Relaxed structures: amorphous Ba0.5Ti0.5O0.91N0.39 on 4H-SiC

The learned potential PET-MAD made the insulator by melting and quenching. DFT then relaxed each cell, the stacks only partly.

A periodic stack with two interfaces, and hydrogen caps where the channel is cut (Ba21C120H24N20O45Si120Ti21), relaxed in r2SCAN:
371
Lattice="9.2284 5.328 0 -9.2284 5.328 0 0 0 48.63" pbc="T T T"
Si -9.18 5.345 0.049
Si -3.116 5.319 0.002
Si -1.542 7.941 0.026
Si 1.507 7.958 0.008
Si 4.535 8.027 0.058
Si 6.139 5.298 0.388
C 1.539 4.449 0.549
C -6.113 7.109 0.489
C 0.004 1.806 0.589
C -1.563 4.41 0.602
C -3.072 7.105 0.638
C -0.02 7.068 0.63
C 6.114 7.098 0.61
C -1.527 9.745 0.618
C -4.626 4.443 0.676
C 4.593 4.437 0.687
C 3.047 7.104 0.674
C 1.538 9.742 0.679
Si -6.14 7.103 2.448
Si -3.084 1.781 2.548
Si 0.01 1.791 2.484
Si -7.682 4.436 2.527
Si -4.62 4.444 2.529
Si -1.536 4.434 2.49
Si 1.533 4.442 2.472
Si -3.078 7.099 2.509
Si -0.003 7.09 2.512
Si 3.063 7.106 2.527
Si 4.602 4.433 2.564
Si -1.531 9.756 2.556
C -1.538 0.888 3.142
C 1.538 0.888 3.142
C -6.152 3.552 3.142
C -3.076 3.552 3.142
C 0 3.552 3.142
C 3.076 3.552 3.142
C 6.152 3.552 3.142
C -4.614 6.216 3.142
C -1.538 6.216 3.142
C 1.538 6.216 3.142
C 4.614 6.216 3.142
C 0 8.88 3.142
Si -1.538 0.888 5.036
Si 1.538 0.888 5.036
Si -6.152 3.552 5.036
Si -3.076 3.552 5.036
Si 0 3.552 5.036
Si 3.076 3.552 5.036
Si 6.152 3.552 5.036
Si -4.614 6.216 5.036
Si -1.538 6.216 5.036
Si 1.538 6.216 5.036
Si 4.614 6.216 5.036
Si 0 8.88 5.036
C -3.076 1.776 5.666
C 0 1.776 5.666
C 3.076 1.776 5.666
C -7.69 4.44 5.666
C -4.614 4.44 5.666
C -1.538 4.44 5.666
C 1.538 4.44 5.666
C 4.614 4.44 5.666
C 7.69 4.44 5.666
C -3.076 7.104 5.666
C 0 7.104 5.666
C 3.076 7.104 5.666
Si -3.076 1.776 7.554
Si 0 1.776 7.554
Si 3.076 1.776 7.554
Si -7.69 4.44 7.554
Si -4.614 4.44 7.554
Si -1.538 4.44 7.554
Si 1.538 4.44 7.554
Si 4.614 4.44 7.554
Si 7.69 4.44 7.554
Si -3.076 7.104 7.554
Si 0 7.104 7.554
Si 3.076 7.104 7.554
C 0 0 8.178
C -4.614 2.664 8.178
C -1.538 2.664 8.178
C 1.538 2.664 8.178
C 4.614 2.664 8.178
C -6.152 5.328 8.178
C -3.076 5.328 8.178
C 0 5.328 8.178
C 3.076 5.328 8.178
C 6.152 5.328 8.178
C -1.538 7.992 8.178
C 1.538 7.992 8.178
Si 0 0 10.071
Si -4.614 2.664 10.071
Si -1.538 2.664 10.071
Si 1.538 2.664 10.071
Si 4.614 2.664 10.071
Si -6.152 5.328 10.071
Si -3.076 5.328 10.071
Si 0 5.328 10.071
Si 3.076 5.328 10.071
Si 6.152 5.328 10.071
Si -1.538 7.992 10.071
Si 1.538 7.992 10.071
C -3.076 1.776 10.702
C 0 1.776 10.702
C 3.076 1.776 10.702
C -7.69 4.44 10.702
C -4.614 4.44 10.702
C -1.538 4.44 10.702
C 1.538 4.44 10.702
C 4.614 4.44 10.702
C 7.69 4.44 10.702
C -3.076 7.104 10.702
C 0 7.104 10.702
C 3.076 7.104 10.702
H -3.076 1.776 11.772
H 0 1.776 11.772
H 3.076 1.776 11.772
H -7.69 4.44 11.772
H -4.614 4.44 11.772
H -1.538 4.44 11.772
H 1.538 4.44 11.772
H 4.614 4.44 11.772
H 7.69 4.44 11.772
H -3.076 7.104 11.772
H 0 7.104 11.772
H 3.076 7.104 11.772
H -3.076 1.776 15.632
H 0 1.776 15.632
H 3.076 1.776 15.632
H -7.69 4.44 15.632
H -4.614 4.44 15.632
H -1.538 4.44 15.632
H 1.538 4.44 15.632
H 4.614 4.44 15.632
H 7.69 4.44 15.632
H -3.076 7.104 15.632
H 0 7.104 15.632
H 3.076 7.104 15.632
C -3.076 1.776 16.702
C 0 1.776 16.702
C 3.076 1.776 16.702
C -7.69 4.44 16.702
C -4.614 4.44 16.702
C -1.538 4.44 16.702
C 1.538 4.44 16.702
C 4.614 4.44 16.702
C 7.69 4.44 16.702
C -3.076 7.104 16.702
C 0 7.104 16.702
C 3.076 7.104 16.702
Si 0 0 17.333
Si -4.614 2.664 17.333
Si -1.538 2.664 17.333
Si 1.538 2.664 17.333
Si 4.614 2.664 17.333
Si -6.152 5.328 17.333
Si -3.076 5.328 17.333
Si 0 5.328 17.333
Si 3.076 5.328 17.333
Si 6.152 5.328 17.333
Si -1.538 7.992 17.333
Si 1.538 7.992 17.333
C 0 0 19.227
C -4.614 2.664 19.227
C -1.538 2.664 19.227
C 1.538 2.664 19.227
C 4.614 2.664 19.227
C -6.152 5.328 19.227
C -3.076 5.328 19.227
C 0 5.328 19.227
C 3.076 5.328 19.227
C 6.152 5.328 19.227
C -1.538 7.992 19.227
C 1.538 7.992 19.227
Si -3.076 1.776 19.85
Si 0 1.776 19.85
Si 3.076 1.776 19.85
Si -7.69 4.44 19.85
Si -4.614 4.44 19.85
Si -1.538 4.44 19.85
Si 1.538 4.44 19.85
Si 4.614 4.44 19.85
Si 7.69 4.44 19.85
Si -3.076 7.104 19.85
Si 0 7.104 19.85
Si 3.076 7.104 19.85
C -3.076 1.776 21.738
C 0 1.776 21.738
C 3.076 1.776 21.738
C -7.69 4.44 21.738
C -4.614 4.44 21.738
C -1.538 4.44 21.738
C 1.538 4.44 21.738
C 4.614 4.44 21.738
C 7.69 4.44 21.738
C -3.076 7.104 21.738
C 0 7.104 21.738
C 3.076 7.104 21.738
Si -1.538 0.888 22.369
Si 1.538 0.888 22.369
Si -6.152 3.552 22.369
Si -3.076 3.552 22.369
Si 0 3.552 22.369
Si 3.076 3.552 22.369
Si 6.152 3.552 22.369
Si -4.614 6.216 22.369
Si -1.538 6.216 22.369
Si 1.538 6.216 22.369
Si 4.614 6.216 22.369
Si 0 8.88 22.369
C -1.538 0.888 24.262
C 1.538 0.888 24.262
C -6.152 3.552 24.262
C -3.076 3.552 24.262
C 0 3.552 24.262
C 3.076 3.552 24.262
C 6.152 3.552 24.262
C -4.614 6.216 24.262
C -1.538 6.216 24.262
C 1.538 6.216 24.262
C 4.614 6.216 24.262
C 0 8.88 24.262
Si 7.695 4.455 24.83
Si -3.088 7.098 24.839
Si 0.015 7.095 24.843
Si 0.003 1.779 24.908
Si 3.064 1.776 24.893
Si -7.683 4.446 24.892
Si -4.607 4.434 24.926
Si -1.538 4.422 24.927
Si 1.535 4.44 24.924
Si 4.604 4.443 24.89
Si 3.084 7.111 24.897
Si 6.148 7.097 24.945
C -3.08 7.109 26.747
C -1.514 9.779 26.718
C -0.002 1.782 26.78
C 3.059 1.767 26.76
C -4.586 4.443 26.831
C -1.534 4.412 26.826
C 4.6 4.428 26.754
C -7.683 4.451 26.767
C 1.537 4.466 26.828
C 0.021 7.096 26.765
C 3.087 7.12 26.756
C 6.155 7.062 26.87
Si -1.525 7.998 26.913
Si 0.01 0.018 27.419
Si 4.581 2.665 27.362
Si 6.145 5.23 27.442
Si -6.139 5.321 27.395
Si 3.102 5.357 27.41
Si 1.571 8.017 27.4
Si -1.524 2.623 27.498
Si 1.521 2.681 27.458
Si -3.037 5.339 27.48
Si -0.022 5.324 27.46
Si 4.611 7.984 27.496
O 6.253 4.834 28.995
O 3.234 5.521 29.028
O -4.699 7.844 28.973
O -1.43 2.503 29.145
N 9.145 5.328 29.125
O -6.2 5.351 29.071
O -0.143 5.542 29.067
O -2.932 5.578 29.057
O 4.528 7.969 29.122
N 1.552 8.072 29.106
N 1.511 2.671 29.163
Ti 3.01 1.822 29.902
Ti 2.684 6.95 30.102
Ba -1.833 7.98 30.141
Ti 1.214 9.795 30.076
Ti 0.001 1.847 30.341
Ba 5.922 6.463 30.709
Ti 0.076 5.173 30.896
Ba -4.095 4.898 31.05
O -7.663 6.129 31.057
N 1.701 5.897 31.271
O -5.334 7.291 31.446
O 0.387 8.962 31.444
O 0.185 3.455 31.465
O 3.533 7.948 31.62
O -1.042 1.241 31.75
N -1.168 6.035 32.212
O -3.523 3.502 33.348
Ba 3.604 3.455 33.335
Ba -8.685 5.332 33.301
Ti 4.287 7.733 33.3
Ba 1.207 7.111 33.362
O 4.804 6.003 33.503
Ba -0.94 3.491 33.754
Ti -1.917 6.849 33.871
O -3.684 7.099 33.853
O 1.506 4.64 34.45
O -0.955 8.368 34.394
O 3.181 8.432 34.536
O -6.905 6.584 35.114
O -1.697 5.643 35.228
Ba -4.58 5.126 35.322
O -0.52 1.194 35.44
Ba 6.16 6.039 35.71
Ti 1.852 4.716 36.18
Ti 1.043 1.472 36.373
Ba 0.132 8.602 36.706
N 3.596 5.025 36.814
O -3.114 3.239 36.864
O 1.278 6.294 37.082
N 1.031 3.304 37.237
Ba -1.236 4.975 37.75
N -8.107 5.561 37.768
Ti 2.927 6.252 38.082
O 6.435 6.174 38.417
Ti -3.575 2.523 38.454
N 3.762 7.849 38.544
O 3.613 2.19 38.559
O -1.428 7.699 38.657
Ti 2.199 3.239 38.762
Ba -6.02 5.084 39.247
Ba 5.477 3.809 39.277
N 2.653 4.997 39.509
Ba -0.433 0.868 39.603
O -2.757 3.65 39.661
Ti -0.84 7.397 40.359
N 1.19 3.011 40.501
N -0.174 5.691 40.625
Ti 1.474 4.882 40.94
O 0.195 8.721 40.976
O 5.582 5.262 41.537
O -7.365 5.695 41.458
O -2.371 7.428 41.476
N 4.03 2.747 41.636
Ti 2.201 2.073 41.891
Ba -2.15 4.465 41.864
Ti 4.229 4.45 42.405
O 2.497 5.338 42.475
Ba 2.455 8.622 42.51
Ba 7.753 4.506 42.641
O -4.366 5.556 42.727
Ti -3.736 7.222 42.775
O 1.652 2.524 43.548
N 5.097 3.675 43.887
N -2.469 6.87 44.454
O 3.41 7.554 44.621
O 1.428 9.487 44.752
N 7.609 4.537 45.084
Ba 1.812 5.179 45.229
Ba -0.137 1.759 45.333
Ba -5.686 6.818 45.425
Ti -2.956 8.548 45.38
Ba 5.402 6.343 45.755
Ti 2.808 8.657 45.993
Ti -0.032 9.174 45.995
Ti -1.814 6.077 46.101
O 1.601 2.741 46.861
N 5.08 3.091 46.853
O -0.21 5.303 46.905
N -3.189 5.45 46.933
N 1.424 7.896 46.906
O -1.788 2.513 46.953
O -6.202 5.024 47
N -9.101 5.256 47.018
O 3.338 5.431 47.028
O -1.43 7.843 46.96
O 4.363 8.113 47.075
Si -1.573 2.643 48.549
Si 1.563 2.679 48.495
Si 4.717 2.733 48.495
Si -6.164 5.276 48.622
Si -0.039 5.293 48.579
Si 3.099 5.362 48.615

A periodic stack with two interfaces, and hydrogen caps where the channel is cut (Ba21C120H24N20O45Si120Ti21), relaxed in r2SCAN:
371
Lattice="9.2284 5.328 0 -9.2284 5.328 0 0 0 48.4008" pbc="T T T"
Si 6.155 5.276 0.004
Si -6.181 5.352 0.009
Si 0.006 0.008 0.08
Si -3.078 5.333 0.434
C -0.02 1.812 0.572
C 3.093 1.792 0.595
C -4.629 4.444 0.648
C -1.533 4.431 0.635
C 4.623 4.42 0.629
C 1.552 4.459 0.588
C -3.029 7.114 0.641
C 0.036 7.098 0.607
C 3.074 7.107 0.611
C 6.122 7.086 0.58
C -1.527 9.752 0.648
C -7.685 4.438 0.658
Si -0.006 1.784 2.481
Si 3.075 1.786 2.485
Si 1.547 4.447 2.476
Si 4.608 4.435 2.496
Si 0.014 7.106 2.494
Si 3.073 7.097 2.493
Si 6.145 7.091 2.488
Si -1.535 9.761 2.515
Si 1.537 9.766 2.52
Si -4.625 4.435 2.561
Si -1.527 4.433 2.55
Si -3.066 7.117 2.553
C -1.538 0.888 3.142
C 1.538 0.888 3.142
C -6.152 3.552 3.142
C -3.076 3.552 3.142
C 0 3.552 3.142
C 3.076 3.552 3.142
C 6.152 3.552 3.142
C -4.614 6.216 3.142
C -1.538 6.216 3.142
C 1.538 6.216 3.142
C 4.614 6.216 3.142
C 0 8.88 3.142
Si -1.538 0.888 5.036
Si 1.538 0.888 5.036
Si -6.152 3.552 5.036
Si -3.076 3.552 5.036
Si 0 3.552 5.036
Si 3.076 3.552 5.036
Si 6.152 3.552 5.036
Si -4.614 6.216 5.036
Si -1.538 6.216 5.036
Si 1.538 6.216 5.036
Si 4.614 6.216 5.036
Si 0 8.88 5.036
C -3.076 1.776 5.666
C 0 1.776 5.666
C 3.076 1.776 5.666
C -7.69 4.44 5.666
C -4.614 4.44 5.666
C -1.538 4.44 5.666
C 1.538 4.44 5.666
C 4.614 4.44 5.666
C 7.69 4.44 5.666
C -3.076 7.104 5.666
C 0 7.104 5.666
C 3.076 7.104 5.666
Si -3.076 1.776 7.554
Si 0 1.776 7.554
Si 3.076 1.776 7.554
Si -7.69 4.44 7.554
Si -4.614 4.44 7.554
Si -1.538 4.44 7.554
Si 1.538 4.44 7.554
Si 4.614 4.44 7.554
Si 7.69 4.44 7.554
Si -3.076 7.104 7.554
Si 0 7.104 7.554
Si 3.076 7.104 7.554
C 0 0 8.178
C -4.614 2.664 8.178
C -1.538 2.664 8.178
C 1.538 2.664 8.178
C 4.614 2.664 8.178
C -6.152 5.328 8.178
C -3.076 5.328 8.178
C 0 5.328 8.178
C 3.076 5.328 8.178
C 6.152 5.328 8.178
C -1.538 7.992 8.178
C 1.538 7.992 8.178
Si 0 0 10.071
Si -4.614 2.664 10.071
Si -1.538 2.664 10.071
Si 1.538 2.664 10.071
Si 4.614 2.664 10.071
Si -6.152 5.328 10.071
Si -3.076 5.328 10.071
Si 0 5.328 10.071
Si 3.076 5.328 10.071
Si 6.152 5.328 10.071
Si -1.538 7.992 10.071
Si 1.538 7.992 10.071
C -3.076 1.776 10.702
C 0 1.776 10.702
C 3.076 1.776 10.702
C -7.69 4.44 10.702
C -4.614 4.44 10.702
C -1.538 4.44 10.702
C 1.538 4.44 10.702
C 4.614 4.44 10.702
C 7.69 4.44 10.702
C -3.076 7.104 10.702
C 0 7.104 10.702
C 3.076 7.104 10.702
H -3.076 1.776 11.772
H 0 1.776 11.772
H 3.076 1.776 11.772
H -7.69 4.44 11.772
H -4.614 4.44 11.772
H -1.538 4.44 11.772
H 1.538 4.44 11.772
H 4.614 4.44 11.772
H 7.69 4.44 11.772
H -3.076 7.104 11.772
H 0 7.104 11.772
H 3.076 7.104 11.772
H -3.076 1.776 15.632
H 0 1.776 15.632
H 3.076 1.776 15.632
H -7.69 4.44 15.632
H -4.614 4.44 15.632
H -1.538 4.44 15.632
H 1.538 4.44 15.632
H 4.614 4.44 15.632
H 7.69 4.44 15.632
H -3.076 7.104 15.632
H 0 7.104 15.632
H 3.076 7.104 15.632
C -3.076 1.776 16.702
C 0 1.776 16.702
C 3.076 1.776 16.702
C -7.69 4.44 16.702
C -4.614 4.44 16.702
C -1.538 4.44 16.702
C 1.538 4.44 16.702
C 4.614 4.44 16.702
C 7.69 4.44 16.702
C -3.076 7.104 16.702
C 0 7.104 16.702
C 3.076 7.104 16.702
Si 0 0 17.333
Si -4.614 2.664 17.333
Si -1.538 2.664 17.333
Si 1.538 2.664 17.333
Si 4.614 2.664 17.333
Si -6.152 5.328 17.333
Si -3.076 5.328 17.333
Si 0 5.328 17.333
Si 3.076 5.328 17.333
Si 6.152 5.328 17.333
Si -1.538 7.992 17.333
Si 1.538 7.992 17.333
C 0 0 19.227
C -4.614 2.664 19.227
C -1.538 2.664 19.227
C 1.538 2.664 19.227
C 4.614 2.664 19.227
C -6.152 5.328 19.227
C -3.076 5.328 19.227
C 0 5.328 19.227
C 3.076 5.328 19.227
C 6.152 5.328 19.227
C -1.538 7.992 19.227
C 1.538 7.992 19.227
Si -3.076 1.776 19.85
Si 0 1.776 19.85
Si 3.076 1.776 19.85
Si -7.69 4.44 19.85
Si -4.614 4.44 19.85
Si -1.538 4.44 19.85
Si 1.538 4.44 19.85
Si 4.614 4.44 19.85
Si 7.69 4.44 19.85
Si -3.076 7.104 19.85
Si 0 7.104 19.85
Si 3.076 7.104 19.85
C -3.076 1.776 21.738
C 0 1.776 21.738
C 3.076 1.776 21.738
C -7.69 4.44 21.738
C -4.614 4.44 21.738
C -1.538 4.44 21.738
C 1.538 4.44 21.738
C 4.614 4.44 21.738
C 7.69 4.44 21.738
C -3.076 7.104 21.738
C 0 7.104 21.738
C 3.076 7.104 21.738
Si -1.538 0.888 22.369
Si 1.538 0.888 22.369
Si -6.152 3.552 22.369
Si -3.076 3.552 22.369
Si 0 3.552 22.369
Si 3.076 3.552 22.369
Si 6.152 3.552 22.369
Si -4.614 6.216 22.369
Si -1.538 6.216 22.369
Si 1.538 6.216 22.369
Si 4.614 6.216 22.369
Si 0 8.88 22.369
C -1.538 0.888 24.262
C 1.538 0.888 24.262
C -6.152 3.552 24.262
C -3.076 3.552 24.262
C 0 3.552 24.262
C 3.076 3.552 24.262
C 6.152 3.552 24.262
C -4.614 6.216 24.262
C -1.538 6.216 24.262
C 1.538 6.216 24.262
C 4.614 6.216 24.262
C 0 8.88 24.262
Si -1.547 4.432 24.841
Si -3.071 1.786 24.903
Si -0.007 1.768 24.9
Si -4.629 4.447 24.91
Si 1.545 4.425 24.854
Si 7.678 4.436 24.896
Si 4.612 4.454 24.868
Si -6.151 7.089 24.931
Si -3.076 7.114 24.903
Si -0.001 7.116 24.867
Si 3.09 7.096 24.916
Si 1.542 9.755 24.921
C -1.556 4.437 26.735
C 4.599 4.476 26.709
C -3.063 1.824 26.781
C -0.023 1.754 26.769
C 1.526 4.396 26.788
C 7.653 4.429 26.778
C -4.644 4.452 26.797
C -3.066 7.126 26.785
C 0.002 7.109 26.825
C 3.102 7.062 26.813
C 1.509 9.71 26.823
C -6.145 7.087 26.855
Si -0.013 5.311 26.989
Si 6.127 5.378 27.348
Si 1.497 2.596 27.447
Si -4.599 2.685 27.431
Si 4.641 2.742 27.37
Si -3.093 5.346 27.378
Si 9.179 5.302 27.375
Si -1.522 2.68 27.493
Si -6.21 5.273 27.519
Si 3.07 5.265 27.457
Si 1.59 7.913 27.493
Si -1.55 8.014 27.495
O 4.769 3.072 28.949
O 9.102 5.298 29.005
O -2.968 5.364 28.964
O 6.037 5.544 28.962
O -4.641 2.855 29.057
O -1.45 2.906 29.076
O 1.723 7.638 29.11
O -1.378 8.036 29.133
N 1.428 2.453 29.156
N 2.941 4.961 29.176
N -6.458 5.103 29.293
Ti 1.272 0.75 30.066
Ti 4.788 4.836 30.151
Ti -5.852 3.416 30.373
Ba -1 5.294 30.378
Ba -4.524 6.513 30.442
Ti 2.323 3.465 30.534
Ti 2.363 6.294 30.574
Ti -1.04 9.152 30.739
N 4.127 6.369 31.014
Ba -2.598 1.983 31.201
O 6.539 4.551 31.257
O 0.2 10.43 31.438
O 2.103 1.755 31.534
O 4.171 3.54 31.48
N 1.508 4.829 31.505
O 1.996 7.962 31.602
N -4.865 4.162 31.735
N -1.311 7.9 32.055
Ti -3.12 8.49 32.62
O -1.938 4.414 32.744
Ti -3.668 4.872 33.041
O -3.886 6.722 32.993
Ba -7.248 4.886 33.227
Ba 0.581 6.738 33.521
Ba 2.849 3.376 33.756
O 6.105 6.884 33.849
N 5.793 3.804 34.271
O -4.103 4.466 34.705
Ti 5.348 5.587 34.797
O 3.483 5.604 34.888
O 1.104 8.676 35.187
Ba -1.811 3.153 35.298
O 0.864 3.192 35.454
Ba 3.708 8.186 36.144
Ba -3.382 6.694 36.203
N -7.074 5.922 36.317
N 5.685 6.048 36.645
Ti 0.901 9.834 36.627
Ti 0.956 1.929 36.746
N -0.441 0.625 36.845
Ba 3.374 4.53 37.454
O -1.596 5.193 37.464
N -4.297 4.466 37.579
Ti 7.092 5.998 37.797
O -1.728 8.085 37.973
O 1.535 9.021 38.087
O 1.234 2.815 38.452
Ti -2.831 4.261 38.529
O -4.486 7.95 38.478
N -2.062 2.392 38.623
Ba 0.27 6.642 38.694
Ba -5.926 5.726 39.007
Ti -2.891 8.441 39.231
O 6.539 4.985 39.355
O 2.846 5.846 39.444
Ti -0.407 2.904 39.459
N -3.684 4.714 40.303
N -0.744 4.527 40.365
Ba 4.956 6.727 40.43
O -0.087 1.956 40.943
N -2.447 7.555 40.925
Ti -2.268 5.548 41.096
Ba 2.337 3.808 41.181
O 4.974 4.455 41.92
O -5.379 7.126 42.042
Ba 7.998 5.056 42.106
Ti -0.846 3.385 42.299
Ti -3.84 8.057 42.277
Ba -5.493 4.419 42.478
O -2.118 4.898 42.777
O -1.913 2.026 43.028
N 0.623 3.678 43.233
O -3.405 7.862 44.031
O 3.284 7.702 44.211
O -7.671 4.433 44.545
N -1.375 9.799 44.567
O -4.81 4.756 44.658
Ba 5.533 6.743 45.005
Ba 1.582 5.723 45.06
Ba -5.915 7.173 45.053
Ba -0.16 1.873 45.182
Ba -2.401 5.364 45.415
Ti -6.125 3.699 45.535
Ti -0.005 9.257 45.618
Ti -2.812 8.806 45.735
N -1.348 8.032 46.614
O 1.607 2.733 46.717
O -1.846 2.827 46.712
O -0.158 5.302 46.748
O 3.257 5.381 46.716
N -4.189 7.923 46.683
O 1.572 8.109 46.695
O -4.802 2.867 46.766
O 6.223 5.122 46.772
O -6.191 5.257 46.801
O 0.029 10.625 46.85
Si -1.61 2.673 48.319
Si 1.558 2.699 48.326
Si 0.013 5.33 48.348
Si 3.121 5.326 48.318
Si -4.568 7.988 48.337
Si -1.463 7.984 48.352
Si 1.558 8.002 48.365
Si 4.58 7.995 48.383
